Relaxed structures from a DFT study of a free-standing 0.47 nm diameter [110] nanowire of MoSi2 (I4/mmm); 6 atoms per repeat

They can include metastable forms, forms that only their symmetry keeps from distorting, and reference structures, such as a clean host or a free molecule. Many lattices were held, and may come from another functional.

A wire (2 Mo and 4 Si atoms), relaxed in PBEsol:
6
Lattice="4.5302 0 0 0 14.4 0 0 -7.2 12.4708" pbc="T F F"
Si 2.827 2.531 5.026
Si 3.979 4.693 5.047
Mo 0.621 2.561 6.226
Mo 1.654 4.639 6.246
Si 2.827 2.507 7.423
Si 3.979 4.67 7.444

A wire (2 Mo and 4 Si atoms), relaxed in PBEsol:
6
Lattice="4.5302 0 0 0 14.4 0 0 -7.2 12.4708" pbc="T F F"
Si 2.265 2.313 5.081
Si 0 4.887 5.081
Mo 0 2.618 6.235
Mo 2.265 4.582 6.235
Si 2.265 2.313 7.389
Si 0 4.887 7.39

A wire (2 Mo and 4 Si atoms), relaxed in r2SCAN:
6
Lattice="4.5302 0 0 0 14.4 0 0 -7.2 12.4708" pbc="T F F"
Si 2.828 2.528 5.025
Si 3.978 4.695 5.046
Mo 0.614 2.556 6.226
Mo 1.661 4.643 6.245
Si 2.828 2.505 7.424
Si 3.978 4.672 7.445
